Relaxed surfaces of Ag2S3 (Fdd2)

Miller indices refer to the conventional cell with roughly a = 12.3 Å, b = 16.5 Å, c = 4.9 Å. A slab's termination, or an adsorbate's site, needn't be the most stable one. Unless it was free, the lattice is the bulk crystal's, which may come from another functional.

A (111) slab (12 Ag and 18 S atoms), relaxed in r2SCAN+rVV10 with the first 10 atoms held:
30
Lattice="6.4642 0 0 0.7435 8.6224 0 0 0 25.3681" pbc="T T F"
S 2.943 3.873 11.205
Ag 1.891 0.228 11.503
S 1.288 2.684 11.663
S 6.176 7.938 12.206
Ag 6.245 4.196 12.897
S 3.753 4.501 13.025
S 3.777 0.155 13.164
S 6.985 6.536 13.527
Ag 3.013 6.866 13.555
Ag 4.38 2.404 14.163
S 4.437 5.32 7.052
S 2.732 4.136 7.185
S 0.423 0.515 8.298
Ag 3.72 2.351 8.376
Ag 1.123 5.338 8.491
S 5.189 5.689 8.961
S 1.993 7.608 9.428
Ag 4.37 8.107 9.351
S 5.357 1.141 9.571
Ag 5.96 3.61 10.054
S 1.367 3.043 15.182
Ag 1.266 7.919 15.491
S 6.285 1.721 15.666
S 4.694 6.607 16.321
Ag 4.73 3.203 16.844
S 2.266 3.539 17.02
Ag 2.737 1.208 17.283
S 3.099 7.513 17.327
Ag 1.306 5.911 17.48
S 5.464 5.384 17.809
